Relaxed structures from a DFT study of a regular Si-Si bond near the interface of Si4O5N2 on Si(001)

They can include metastable forms and reference structures, such as a clean host or a free molecule. Learned potentials proposed many of the starting structures, and made any amorphous part.

A periodic cell (H6N22O54Si154, net moment 2 μB), relaxed in r2SCAN:
236
Lattice="11.5491 0 0 0 11.5491 0 -0.5436 -0.5228 28.8671" pbc="T T T"
O 10.888 7.266 0.159
O 0.395 11.349 0.3
O 3.297 11.324 0.32
Si 10.301 11.409 0.511
Si 9.252 3.793 0.586
O 5.136 6.03 0.612
Si 4.939 11.247 0.612
Si 2.224 3.573 0.677
Si 4.554 7.537 0.66
Si 5.163 3.356 0.915
Si 9.448 7.435 1.004
Si 2.259 7.599 1.024
Si 1.844 11.359 1.123
Si 9.595 1.774 1.837
O 5.553 8.087 1.826
Si 1.813 5.536 2.043
Si 9.549 9.569 1.964
Si 5.541 1.464 2.075
Si 5.456 5.282 2.08
Si 1.868 1.833 2.238
Si 9.377 5.498 2.22
Si 5.526 9.672 2.292
Si 1.815 9.434 2.388
Si 7.606 1.716 3.264
Si 11.386 1.855 3.424
Si 7.399 5.604 3.43
Si 11.405 5.554 3.425
Si 7.613 9.653 3.394
Si 3.647 5.598 3.541
Si 11.335 9.454 3.52
Si 3.751 1.733 3.599
Si 3.686 9.575 3.75
Si 7.503 3.646 4.739
Si 7.501 7.611 4.712
Si 7.587 -0.066 4.824
Si 11.355 7.495 4.815
Si 11.372 11.446 4.792
Si 3.714 3.689 4.905
Si 11.387 3.703 4.865
Si 3.692 7.537 4.906
Si 3.657 -0.083 5.047
Si 9.409 7.535 6.143
Si 9.483 -0.104 6.197
Si 1.76 3.682 6.234
Si 5.649 3.673 6.22
Si 9.421 3.699 6.167
Si 1.727 7.542 6.204
Si 5.645 7.562 6.197
Si 5.664 11.427 6.228
Si 1.681 -0.11 6.254
Si 9.422 5.629 7.545
Si 1.71 9.484 7.545
Si 9.448 9.482 7.516
Si 1.728 1.784 7.615
Si 5.63 1.768 7.599
Si 9.458 1.794 7.577
Si 1.75 5.627 7.581
Si 5.652 5.627 7.558
Si 5.623 9.486 7.562
Si 3.682 1.755 8.925
Si 7.539 1.762 8.95
Si 3.701 5.635 8.921
Si 11.358 5.631 8.928
Si 3.651 9.497 8.877
Si 7.543 9.493 8.918
Si 11.359 9.492 8.912
Si 11.368 1.782 8.963
Si 7.537 5.632 8.955
Si -0.174 -0.156 10.32
Si 3.661 -0.166 10.289
Si 7.527 -0.156 10.328
Si -0.174 3.698 10.299
Si 3.686 3.679 10.265
Si 7.523 3.684 10.282
Si -0.17 7.589 10.275
Si 3.663 7.598 10.26
Si 7.535 7.585 10.286
Si 9.438 3.646 11.624
Si 1.772 3.661 11.64
Si 5.598 3.687 11.635
Si 9.466 7.608 11.634
Si 5.585 7.662 11.616
Si 1.765 -0.169 11.693
Si 5.566 -0.158 11.668
Si 9.457 -0.151 11.691
Si 1.749 7.562 11.66
Si 9.481 5.616 12.848
Si 5.537 5.697 12.854
Si 5.562 1.76 13.023
Si 1.755 5.589 12.968
Si 1.746 1.758 13.065
Si 9.442 1.764 13.064
Si 1.803 9.464 13.086
Si 5.615 9.525 13.118
Si 9.45 9.496 13.081
Si 7.516 5.775 14.048
Si -0.214 5.439 14.255
Si 3.692 5.674 14.316
Si -0.184 1.711 14.447
Si 7.479 1.725 14.389
Si 3.672 1.814 14.443
Si -0.153 9.422 14.408
Si 3.711 9.461 14.534
Si 7.556 9.626 14.522
Si 7.325 3.859 15.293
Si -0.128 7.364 15.534
Si 7.526 7.549 15.597
Si -0.189 -0.233 15.818
Si 3.731 -0.099 15.824
Si -0.267 3.613 15.843
Si 3.607 3.808 15.755
Si 3.729 7.475 15.881
Si 7.618 -0.014 16.066
Si 9.062 3.855 16.756
Si 5.619 4.444 16.806
Si 9.483 7.08 16.78
Si 1.68 6.876 16.936
Si 1.743 0.175 17.034
Si 5.774 6.797 16.951
H 1.728 1.673 17.052
Si 1.698 4.37 17.075
Si 5.575 -0.043 17.32
N 9.282 5.425 17.418
Si 9.676 -0.038 17.488
O 8.298 2.758 17.79
O 1.361 7.836 18.239
O 5.354 10.106 18.216
N 5.646 1.34 18.442
O 6.035 3.952 18.355
N 9.768 7.629 18.42
O 6.274 6.971 18.511
O 9.472 10.23 18.468
O 10.23 1.116 18.552
Si 6.895 2.598 18.617
O 1.975 3.705 18.561
Si 9.693 6.002 18.953
Si 1.835 -0.06 19.369
Si 9.379 8.93 19.425
O 11.123 5.435 19.468
N 3.551 -0.11 19.623
O 3.406 8.659 19.573
Si 4.418 9.933 19.558
Si 1.797 8.366 19.697
Si 4.532 1.314 19.802
Si 7.127 7.058 19.889
N 1.035 1.48 19.965
Si 1.913 3.031 20.04
N 7.79 8.661 20.014
Si 10.858 1.316 20.055
O 7.396 2.322 20.123
N 8.475 5.919 20.129
N 1.175 9.982 20.059
N 3.475 2.516 20.582
O 1.344 7.094 20.69
O 7.553 -0.301 20.802
Si 0.434 5.692 20.828
O 10.36 9.014 20.769
O 5.404 9.701 20.819
O 10.596 -0.016 20.927
O 10.141 2.493 20.92
H 6.133 6.831 20.938
O 1.314 4.286 20.984
Si 7.009 9.745 21.067
Si 7.04 1.181 21.244
Si -0.113 10.18 21.186
N 5.36 1.15 21.356
Si 8.999 5.641 21.736
N 10.735 5.856 22.039
H 2.894 0.508 22.096
Si 3.869 1.601 22.082
O 8.603 4.153 22.232
Si 9.238 2.671 22.282
O 7.987 1.643 22.47
O 8.084 6.697 22.561
O 7.313 9.279 22.602
O 0.533 10.343 22.675
Si 7.216 7.825 23.314
O 5.624 7.446 23.355
O 10.15 2.464 23.593
O 3.933 2.037 23.654
Si 10.945 6.139 23.73
H 1.191 4.652 23.761
O 10.792 7.726 24.083
Si 0.985 10.873 24.165
H 7.032 4.423 24.308
N 0.835 5.415 24.322
O 3.19 8.112 24.317
O 2.486 -0.072 24.378
O 9.619 5.527 24.464
O 0.017 0.533 24.606
Si 4.673 7.54 24.66
Si 3.568 1.022 24.916
N 7.825 7.769 24.915
Si 10.474 1.661 24.955
N 7.046 5.027 25.117
N 0.849 9.476 25.138
Si 8.36 6.107 25.308
O 4.899 0.233 25.396
O 4.532 6.061 25.355
Si 10.881 8.743 25.352
O 9.767 9.907 25.443
Si 2.161 8.481 25.54
O 9.193 0.922 25.624
N 5.355 8.621 25.809
O 11.042 2.743 26.001
Si 1.331 5.507 25.979
Si 7.037 8.835 26.031
N 7.253 10.553 26.026
Si 5.68 5.202 26.134
O 3.054 1.932 26.151
O 1.778 7.047 26.197
Si 8.882 11.009 26.256
O 2.474 4.443 26.421
Si 5.883 -0.127 26.652
N 5.122 3.685 26.748
O 10.856 7.899 26.726
O 2.925 9.346 26.659
N 8.836 6.15 26.938
Si 3.445 3.268 27.018
N -0.029 5.227 27.019
Si 6.602 2.836 27.237
Si 4.421 9.067 27.168
O 6.336 1.235 27.394
Si -0.445 3.591 27.372
O 6.262 6.051 27.399
Si 10.431 6.492 27.423
O 7.432 8.385 27.549
O 9.207 11.008 27.849
Si 7.598 6.8 27.947
N 5.07 10.49 27.874
O 9.74 3.522 28.218
O 4.35 7.846 28.2
O 0.656 2.861 28.293
H 1.189 7.309 28.536
N 3.218 2.986 28.723
O 7.246 3.302 28.692

A periodic cell (H6N22O54Si154, charge -2), relaxed in r2SCAN:
236
Lattice="11.5491 0 0 0 11.5491 0 -0.5436 -0.5228 28.8671" pbc="T T T"
O 10.873 7.267 0.153
O 0.4 11.325 0.294
O 3.294 11.339 0.333
Si 10.308 11.413 0.515
Si 9.17 3.787 0.566
O 5.208 6.014 0.619
Si 4.937 11.243 0.612
Si 2.24 3.567 0.686
Si 4.575 7.502 0.66
Si 9.431 7.423 0.997
Si 2.278 7.566 1.038
Si 1.839 11.36 1.138
Si 4.724 3.347 1.251
Si 9.622 1.79 1.829
O 5.561 8.097 1.815
Si 5.63 1.45 2.023
Si 9.546 9.561 1.96
Si 5.493 5.287 2.096
Si 1.823 5.51 2.058
Si 1.86 1.838 2.233
Si 9.375 5.482 2.213
Si 5.517 9.675 2.298
Si 1.832 9.421 2.388
Si 7.649 1.704 3.248
Si 11.395 1.829 3.427
Si 7.422 5.612 3.447
Si 11.404 5.556 3.413
Si 7.611 9.654 3.394
Si 3.793 1.755 3.509
Si 3.666 5.629 3.535
Si 11.342 9.444 3.514
Si 3.689 9.585 3.769
Si 7.513 3.638 4.732
Si 7.505 7.619 4.727
Si 7.597 -0.065 4.825
Si 11.393 3.696 4.849
Si 11.353 7.488 4.816
Si 11.376 11.431 4.801
Si 3.727 3.69 4.858
Si 3.688 7.55 4.925
Si 3.672 -0.044 5.029
Si 1.698 -0.112 6.243
Si 1.778 3.681 6.207
Si 5.646 3.669 6.202
Si 9.43 3.695 6.158
Si 1.722 7.549 6.211
Si 9.414 7.542 6.152
Si 5.646 7.569 6.205
Si 5.67 11.424 6.223
Si 9.488 11.429 6.204
Si 5.652 5.622 7.545
Si 9.427 5.626 7.537
Si 1.712 9.491 7.543
Si 9.452 9.479 7.53
Si 1.733 1.787 7.597
Si 5.633 1.769 7.588
Si 9.464 1.79 7.569
Si 1.754 5.621 7.567
Si 5.632 9.492 7.563
Si 3.685 1.754 8.913
Si 7.543 1.76 8.941
Si 3.703 5.635 8.912
Si 7.538 5.629 8.945
Si 11.364 5.63 8.919
Si 3.656 9.497 8.874
Si 7.546 9.491 8.927
Si 11.366 9.497 8.918
Si 11.377 1.782 8.952
Si -0.172 -0.15 10.321
Si 3.663 -0.164 10.285
Si 7.529 -0.155 10.327
Si -0.169 3.698 10.293
Si 3.689 3.678 10.257
Si 7.527 3.683 10.276
Si -0.165 7.587 10.271
Si 3.665 7.597 10.256
Si 7.538 7.579 10.287
Si 9.442 3.647 11.618
Si 1.776 3.661 11.635
Si 5.601 3.687 11.629
Si 9.472 7.605 11.628
Si 5.587 7.659 11.611
Si 1.768 -0.165 11.69
Si 5.567 -0.156 11.665
Si 9.46 -0.146 11.69
Si 1.752 7.561 11.655
Si 9.486 5.616 12.845
Si 5.539 5.696 12.85
Si 5.564 1.762 13.021
Si 1.759 5.589 12.963
Si 1.749 1.76 13.062
Si 9.444 1.767 13.063
Si 1.804 9.465 13.079
Si 5.618 9.526 13.111
Si 9.452 9.496 13.075
Si 7.519 5.776 14.044
Si -0.209 5.44 14.254
Si 3.695 5.675 14.314
Si -0.182 1.714 14.445
Si 7.48 1.73 14.389
Si 3.675 1.817 14.442
Si -0.151 9.423 14.404
Si 3.713 9.462 14.529
Si 7.56 9.626 14.519
Si 7.327 3.863 15.292
Si -0.126 7.365 15.532
Si 7.53 7.549 15.593
Si -0.189 -0.231 15.816
Si 3.732 -0.098 15.82
Si -0.262 3.616 15.842
Si 3.609 3.811 15.754
Si 3.731 7.477 15.878
Si 7.622 -0.013 16.063
Si 9.066 3.86 16.753
Si 5.62 4.45 16.803
Si 9.486 7.082 16.778
Si 5.778 6.801 16.949
Si 1.682 6.878 16.934
Si 1.744 0.173 17.032
H 1.73 1.671 17.055
Si 1.701 4.372 17.075
Si 5.577 -0.039 17.312
N 9.286 5.427 17.419
Si 9.679 -0.033 17.487
O 8.3 2.761 17.785
O 1.365 7.843 18.236
O 5.357 10.11 18.208
N 5.646 1.345 18.433
O 6.037 3.957 18.352
N 9.772 7.632 18.417
O 6.281 6.978 18.507
O 9.481 10.233 18.464
O 10.232 1.12 18.553
Si 6.897 2.602 18.612
O 1.98 3.704 18.56
Si 9.694 6.005 18.956
Si 1.837 -0.059 19.368
Si 9.382 8.933 19.423
O 11.125 5.441 19.468
N 3.555 -0.107 19.612
O 3.41 8.663 19.566
Si 4.422 9.937 19.551
Si 1.8 8.368 19.696
Si 4.536 1.317 19.799
Si 7.131 7.064 19.89
N 1.038 1.481 19.962
Si 1.918 3.033 20.041
N 7.791 8.67 20.006
Si 10.86 1.318 20.059
O 7.399 2.327 20.115
N 8.474 5.926 20.125
N 1.18 9.984 20.059
N 3.478 2.515 20.579
O 1.35 7.095 20.685
O 7.557 -0.293 20.785
Si 0.43 5.696 20.835
O 10.367 9.014 20.763
O 5.409 9.709 20.808
O 10.599 -0.019 20.919
O 10.15 2.493 20.925
H 6.127 6.84 20.929
O 1.313 4.287 20.979
Si 7.014 9.754 21.064
Si 7.048 1.188 21.239
Si -0.108 10.181 21.191
N 5.368 1.15 21.343
Si 8.993 5.659 21.745
N 10.733 5.87 22.038
H 2.906 0.496 22.075
Si 3.879 1.592 22.084
O 8.612 4.161 22.208
Si 9.244 2.685 22.291
O 8 1.645 22.459
O 8.087 6.748 22.526
O 7.316 9.299 22.596
O 0.535 10.345 22.672
O 5.6 7.498 23.33
Si 7.198 7.842 23.313
O 3.945 2.019 23.646
O 10.153 2.484 23.6
Si 10.936 6.143 23.739
H 1.095 4.575 23.799
O 10.801 7.73 24.087
Si 0.986 10.884 24.17
N 0.818 5.401 24.316
O 3.178 8.135 24.306
O 2.49 -0.074 24.361
O 9.592 5.545 24.44
O 0.031 0.561 24.581
Si 4.663 7.556 24.654
H 7.284 4.134 24.846
Si 3.575 1.016 24.925
N 7.796 7.786 24.91
Si 10.472 1.669 24.966
N 7 5.098 25.003
N 0.838 9.49 25.141
O 4.527 6.089 25.342
Si 8.326 6.123 25.291
O 4.882 0.195 25.4
Si 10.874 8.746 25.363
O 9.744 9.89 25.449
Si 2.149 8.481 25.535
O 9.21 0.883 25.589
N 5.339 8.633 25.807
O 11.018 2.74 26.026
Si 1.321 5.491 25.979
Si 7.017 8.854 26.042
O 3.047 1.94 26.128
Si 5.674 5.192 26.11
N 7.235 10.572 26.052
O 1.753 7.042 26.164
Si 8.868 11.006 26.264
O 2.462 4.433 26.401
Si 5.852 -0.104 26.696
N 5.137 3.693 26.694
O 10.86 7.902 26.733
O 2.905 9.329 26.669
N 8.828 6.166 26.917
Si 3.503 3.284 26.984
N -0.043 5.226 27.017
Si 6.773 2.779 27.076
Si 4.405 9.046 27.174
Si -0.469 3.594 27.403
O 6.239 6.084 27.373
Si 10.419 6.491 27.418
O 6.172 1.245 27.487
O 7.431 8.391 27.549
Si 7.581 6.796 27.93
N 5.055 10.451 27.886
O 9.217 11.014 27.85
O 9.716 3.563 28.249
O 4.322 7.814 28.191
O 0.634 2.873 28.317
H 1.201 7.289 28.553
N 3.216 2.993 28.67
O 7.165 3.24 28.727

A periodic cell (H6N22O54Si154, charge -1, net moment 1 μB), relaxed in r2SCAN:
236
Lattice="11.5491 0 0 0 11.5491 0 -0.5436 -0.5228 28.8671" pbc="T T T"
O 10.907 7.287 0.167
O 0.398 11.34 0.285
O 3.299 11.316 0.317
Si 10.304 11.412 0.505
Si 9.293 3.833 0.575
O 5.145 6.016 0.592
Si 4.941 11.247 0.633
Si 2.192 3.552 0.662
Si 4.567 7.527 0.653
Si 5.191 3.276 0.834
Si 9.464 7.443 1.015
Si 2.269 7.579 1.02
Si 1.843 11.344 1.119
Si 9.556 1.779 1.812
O 5.558 8.07 1.825
Si 5.467 5.228 2.04
Si 1.786 5.517 2.026
Si 9.548 9.577 1.965
Si 5.481 1.448 2.137
Si 1.831 1.819 2.232
Si 9.371 5.507 2.231
Si 5.533 9.657 2.288
Si 1.814 9.417 2.38
Si 7.58 1.715 3.261
Si 11.348 1.849 3.412
Si 7.383 5.597 3.42
Si 11.396 5.553 3.431
Si 7.613 9.645 3.393
Si 3.643 5.552 3.508
Si 11.335 9.447 3.518
Si 3.691 1.717 3.631
Si 3.686 9.557 3.739
Si 7.485 3.642 4.74
Si 7.494 7.602 4.712
Si 7.579 -0.072 4.822
Si 11.347 7.491 4.82
Si 11.358 11.439 4.79
Si 3.69 3.678 4.919
Si 11.369 3.695 4.861
Si 3.69 7.505 4.88
Si 3.638 11.439 5.053
Si 9.401 7.524 6.146
Si 1.736 3.676 6.24
Si 5.635 3.668 6.222
Si 9.405 3.693 6.166
Si 1.728 7.527 6.194
Si 5.634 7.55 6.19
Si 5.653 11.42 6.226
Si 9.472 11.434 6.199
Si 1.664 11.425 6.259
Si 9.413 5.621 7.544
Si 1.704 9.466 7.542
Si 9.437 9.471 7.515
Si 1.717 1.774 7.615
Si 5.617 1.762 7.597
Si 9.447 1.787 7.573
Si 1.736 5.62 7.581
Si 5.637 5.62 7.556
Si 5.61 9.476 7.556
Si 3.671 1.748 8.927
Si 7.529 1.754 8.948
Si 3.688 5.629 8.923
Si 11.347 5.624 8.932
Si 3.643 9.489 8.881
Si 7.531 9.485 8.916
Si 11.35 9.48 8.911
Si 11.356 1.773 8.962
Si 7.525 5.625 8.952
Si -0.184 -0.165 10.32
Si 3.651 -0.173 10.293
Si 7.515 -0.165 10.327
Si -0.179 3.69 10.302
Si 3.676 3.673 10.269
Si 7.513 3.677 10.282
Si -0.182 7.581 10.28
Si 3.652 7.589 10.266
Si 7.524 7.577 10.286
Si 9.429 3.64 11.623
Si 1.764 3.653 11.644
Si 5.59 3.682 11.635
Si 9.455 7.604 11.634
Si 5.577 7.655 11.616
Si 1.754 -0.174 11.693
Si 5.557 -0.164 11.67
Si 9.447 -0.158 11.69
Si 1.74 7.556 11.66
Si 9.473 5.611 12.848
Si 5.53 5.691 12.856
Si 5.553 1.755 13.024
Si 1.747 5.584 12.969
Si 1.74 1.751 13.069
Si 9.434 1.756 13.065
Si 1.795 9.459 13.084
Si 5.607 9.52 13.119
Si 9.439 9.491 13.083
Si 7.509 5.77 14.054
Si -0.222 5.436 14.259
Si 3.686 5.671 14.32
Si 7.47 1.723 14.392
Si 3.667 1.81 14.449
Si -0.16 9.416 14.407
Si -0.193 1.706 14.452
Si 3.702 9.456 14.536
Si 7.547 9.62 14.527
Si 7.318 3.855 15.3
Si -0.135 7.362 15.538
Si 7.518 7.543 15.602
Si -0.196 -0.241 15.819
Si 3.728 -0.104 15.828
Si -0.271 3.612 15.846
Si 3.603 3.805 15.759
Si 3.722 7.472 15.885
Si 7.613 -0.021 16.066
Si 9.059 3.855 16.758
Si 5.613 4.442 16.813
Si 9.477 7.082 16.782
Si 1.674 6.875 16.937
Si 1.737 0.171 17.035
Si 5.769 6.792 16.957
H 1.715 1.669 17.066
Si 1.693 4.372 17.073
Si 5.574 -0.048 17.321
N 9.277 5.425 17.424
Si 9.671 -0.044 17.484
O 8.299 2.76 17.802
O 1.357 7.841 18.243
O 5.357 10.106 18.23
N 5.645 1.336 18.448
O 6.031 3.948 18.365
N 9.764 7.629 18.428
O 10.233 1.112 18.547
O 6.271 6.971 18.521
O 9.466 10.234 18.481
Si 6.894 2.595 18.62
O 1.972 3.709 18.564
Si 9.691 6.001 18.955
Si 1.835 -0.061 19.369
Si 9.377 8.931 19.433
O 11.122 5.434 19.472
N 3.55 -0.111 19.635
O 3.404 8.661 19.582
Si 4.418 9.933 19.568
Si 1.795 8.368 19.698
Si 4.533 1.312 19.806
Si 7.127 7.054 19.895
Si 10.859 1.318 20.046
N 1.037 1.482 19.967
Si 1.914 3.033 20.039
N 7.79 8.657 20.028
O 7.394 2.314 20.128
N 8.475 5.915 20.135
N 1.174 9.984 20.069
N 3.476 2.519 20.584
O 1.346 7.095 20.694
O 7.549 -0.309 20.822
Si 0.435 5.694 20.828
O 10.359 9.022 20.78
O 5.401 9.696 20.832
O 10.594 -0.008 20.928
O 10.137 2.499 20.903
H 6.137 6.826 20.949
O 1.316 4.288 20.988
Si 7.007 9.736 21.082
Si 7.039 1.178 21.249
Si -0.114 10.19 21.193
N 5.359 1.15 21.363
Si 9.004 5.639 21.739
N 10.738 5.862 22.04
H 2.888 0.52 22.102
Si 3.869 1.607 22.086
O 8.614 4.15 22.238
Si 9.245 2.667 22.271
O 7.991 1.644 22.471
O 8.091 6.688 22.57
O 7.311 9.266 22.617
O 0.529 10.37 22.684
Si 7.223 7.811 23.329
O 5.634 7.423 23.375
O 10.174 2.442 23.565
O 3.939 2.046 23.657
H 1.238 4.716 23.745
Si 10.951 6.158 23.727
O 10.793 7.744 24.075
Si 1.002 10.889 24.173
H 7.071 4.376 24.343
N 0.853 5.459 24.315
O 3.221 8.088 24.34
O 2.511 -0.071 24.378
O 9.639 5.531 24.47
O 0.054 0.557 24.641
Si 4.701 7.51 24.696
Si 3.577 1.038 24.926
Si 10.482 1.67 24.949
N 7.828 7.746 24.931
N 0.872 9.482 25.133
N 7.102 4.95 25.174
Si 8.377 6.083 25.329
Si 10.898 8.753 25.349
O 4.911 0.269 25.425
O 4.594 6.024 25.378
O 9.783 9.916 25.432
Si 2.191 8.5 25.549
O 9.202 0.922 25.602
N 5.371 8.619 25.826
O 10.993 2.791 25.981
Si 1.342 5.546 25.971
Si 7.052 8.83 26.045
N 7.267 10.551 26.027
O 3.023 1.949 26.141
Si 5.726 5.141 26.174
O 1.803 7.075 26.218
Si 8.894 11.016 26.248
O 2.472 4.467 26.395
Si 5.926 -0.084 26.662
O 10.873 7.912 26.724
O 2.953 9.382 26.655
N 5.091 3.669 26.797
Si 3.397 3.285 27.023
N -0.002 5.255 27.013
N 8.863 6.154 26.952
Si 4.446 9.1 27.18
O 6.486 1.297 27.302
Si -0.4 3.615 27.357
O 6.288 6.035 27.419
Si 10.452 6.509 27.433
O 7.447 8.38 27.56
O 9.224 11.01 27.836
Si 6.073 2.749 27.937
N 5.094 10.535 27.885
Si 7.62 6.793 27.961
O 0.725 2.831 28.197
O 4.361 7.877 28.213
O 9.885 3.592 28.326
O 7.431 3.445 28.471
H 1.205 7.303 28.532
N 3.187 2.982 28.733

A periodic cell (H6N22O54Si154, charge -2), relaxed in r2SCAN:
236
Lattice="11.5491 0 0 0 11.5491 0 -0.5436 -0.5228 28.8671" pbc="T T T"
O 10.907 7.291 0.163
O 0.406 11.337 0.262
O 3.299 11.316 0.301
Si 10.313 11.414 0.504
Si 9.292 3.832 0.572
O 5.144 6.017 0.584
Si 4.565 7.527 0.646
Si 4.939 11.251 0.632
Si 2.195 3.555 0.663
Si 5.191 3.278 0.835
Si 9.465 7.448 1.018
Si 2.27 7.579 1.019
Si 1.844 11.345 1.109
Si 9.556 1.778 1.805
O 5.567 8.077 1.803
Si 5.468 5.23 2.037
Si 1.784 5.517 2.024
Si 9.55 9.583 1.962
Si 5.482 1.449 2.132
Si 1.83 1.82 2.223
Si 9.371 5.506 2.226
Si 5.537 9.66 2.282
Si 1.815 9.42 2.375
Si 7.58 1.718 3.25
Si 11.348 1.848 3.404
Si 7.382 5.6 3.415
Si 11.394 5.556 3.426
Si 7.616 9.646 3.389
Si 3.643 5.554 3.502
Si 11.336 9.449 3.515
Si 3.69 1.721 3.622
Si 3.689 9.558 3.732
Si 7.479 3.643 4.736
Si 7.496 7.604 4.712
Si 7.582 -0.068 4.816
Si 11.345 7.493 4.82
Si 11.36 11.441 4.789
Si 3.687 3.68 4.915
Si 11.366 3.696 4.855
Si 3.688 7.508 4.878
Si 3.641 11.441 5.046
Si 9.401 7.526 6.147
Si 1.733 3.68 6.235
Si 5.631 3.674 6.22
Si 9.401 3.695 6.16
Si 1.727 7.531 6.192
Si 5.633 7.552 6.187
Si 5.655 11.423 6.222
Si 9.472 11.435 6.196
Si 1.668 11.424 6.255
Si 9.414 5.621 7.539
Si 1.704 9.467 7.541
Si 9.435 9.473 7.51
Si 1.716 1.777 7.609
Si 5.614 1.765 7.592
Si 9.444 1.789 7.566
Si 1.732 5.622 7.576
Si 5.631 5.623 7.551
Si 5.609 9.48 7.551
Si 3.669 1.75 8.923
Si 7.527 1.757 8.942
Si 3.684 5.633 8.922
Si 7.523 5.628 8.946
Si 11.345 5.625 8.93
Si 3.643 9.489 8.882
Si 7.53 9.489 8.912
Si 11.348 9.483 8.908
Si 11.354 1.775 8.956
Si -0.189 -0.16 10.318
Si 3.649 -0.17 10.292
Si 7.511 -0.162 10.325
Si -0.179 3.691 10.3
Si 3.674 3.675 10.266
Si 7.51 3.68 10.277
Si -0.184 7.583 10.277
Si 3.649 7.589 10.268
Si 7.521 7.58 10.283
Si 9.427 3.642 11.618
Si 1.762 3.654 11.641
Si 5.587 3.685 11.63
Si 9.453 7.608 11.628
Si 5.576 7.657 11.612
Si 1.75 -0.17 11.69
Si 5.554 -0.161 11.666
Si 9.444 -0.154 11.688
Si 1.737 7.559 11.655
Si 9.472 5.615 12.842
Si 5.529 5.692 12.852
Si 5.549 1.758 13.019
Si 1.745 5.588 12.964
Si 1.738 1.754 13.068
Si 9.43 1.76 13.063
Si 1.791 9.462 13.076
Si 5.604 9.523 13.115
Si 9.434 9.494 13.081
Si 7.507 5.771 14.052
Si -0.223 5.442 14.256
Si 3.684 5.676 14.318
Si 7.465 1.728 14.391
Si 3.667 1.814 14.448
Si -0.162 9.42 14.404
Si -0.196 1.712 14.451
Si 3.696 9.459 14.533
Si 7.543 9.621 14.528
Si 7.313 3.859 15.301
Si -0.138 7.367 15.536
Si 7.511 7.544 15.6
Si -0.202 -0.237 15.816
Si 3.726 -0.101 15.825
Si -0.272 3.619 15.842
Si 3.601 3.808 15.757
Si 3.717 7.477 15.883
Si 7.611 -0.02 16.061
Si 9.058 3.859 16.754
Si 5.61 4.447 16.812
Si 9.472 7.089 16.775
Si 1.67 6.877 16.931
Si 1.733 0.177 17.029
Si 5.764 6.793 16.953
H 1.705 1.674 17.075
Si 1.69 4.382 17.065
Si 5.574 -0.046 17.314
N 9.273 5.431 17.423
Si 9.668 -0.038 17.479
O 8.3 2.768 17.808
O 1.354 7.845 18.242
O 5.359 10.112 18.235
N 5.645 1.337 18.448
O 6.026 3.951 18.369
N 9.761 7.635 18.427
O 10.23 1.116 18.549
O 6.266 6.977 18.521
O 9.466 10.243 18.486
Si 6.892 2.601 18.617
O 1.969 3.717 18.562
Si 9.689 6.006 18.949
Si 1.833 -0.057 19.36
Si 9.376 8.937 19.429
O 11.118 5.439 19.472
N 3.548 -0.107 19.637
O 3.403 8.665 19.586
Si 4.417 9.937 19.567
Si 1.792 8.373 19.694
Si 4.532 1.316 19.801
Si 7.126 7.059 19.889
Si 10.858 1.322 20.043
N 1.036 1.487 19.966
Si 1.912 3.039 20.032
N 7.789 8.662 20.027
O 7.391 2.319 20.128
N 8.474 5.92 20.133
N 1.173 9.989 20.067
N 3.474 2.524 20.581
O 1.344 7.1 20.694
O 7.547 -0.305 20.825
Si 0.434 5.698 20.824
O 10.356 9.027 20.78
O 5.399 9.701 20.834
O 10.595 -0.001 20.931
O 10.136 2.502 20.903
H 6.14 6.831 20.948
O 1.315 4.293 20.988
Si 7.004 9.739 21.08
Si 7.035 1.183 21.247
Si -0.115 10.194 21.189
N 5.356 1.154 21.361
Si 9.003 5.643 21.735
N 10.738 5.865 22.038
H 2.884 0.525 22.098
Si 3.865 1.612 22.08
O 8.614 4.154 22.236
Si 9.243 2.67 22.268
O 7.987 1.65 22.47
O 8.092 6.691 22.569
O 7.309 9.269 22.616
O 0.53 10.373 22.681
Si 7.222 7.814 23.327
O 5.634 7.424 23.371
O 10.171 2.444 23.564
O 3.935 2.05 23.652
H 1.236 4.719 23.742
Si 10.95 6.161 23.724
O 10.791 7.748 24.07
Si 1.002 10.892 24.169
H 7.072 4.377 24.342
N 0.853 5.463 24.311
O 3.221 8.087 24.334
O 2.51 -0.068 24.374
O 9.638 5.535 24.468
O 0.054 0.56 24.636
Si 4.701 7.511 24.693
Si 3.576 1.042 24.922
Si 10.482 1.673 24.947
N 7.827 7.749 24.927
N 0.871 9.484 25.127
N 7.102 4.953 25.171
Si 8.376 6.087 25.329
Si 10.897 8.756 25.345
O 4.911 0.271 25.418
O 4.595 6.026 25.374
O 9.783 9.92 25.425
Si 2.191 8.502 25.543
O 9.202 0.923 25.599
N 5.37 8.623 25.819
O 10.995 2.795 25.976
Si 1.342 5.548 25.97
Si 7.05 8.833 26.041
N 7.266 10.554 26.021
O 3.022 1.953 26.135
Si 5.726 5.142 26.174
O 1.804 7.077 26.212
Si 8.894 11.017 26.247
O 2.474 4.47 26.387
O 2.954 9.389 26.642
Si 5.925 -0.082 26.659
O 10.873 7.913 26.718
N 5.091 3.671 26.791
N 8.862 6.159 26.949
Si 3.397 3.288 27.023
N -0.003 5.258 27.007
Si 4.444 9.103 27.176
O 6.485 1.3 27.292
Si -0.398 3.616 27.357
O 6.29 6.04 27.413
Si 10.452 6.511 27.432
O 7.445 8.383 27.555
O 9.226 11.008 27.832
Si 6.072 2.75 27.937
N 5.094 10.536 27.879
Si 7.621 6.797 27.963
O 0.733 2.838 28.189
O 4.35 7.872 28.197
O 9.883 3.589 28.317
O 7.435 3.447 28.455
H 1.206 7.307 28.531
N 3.189 2.985 28.727
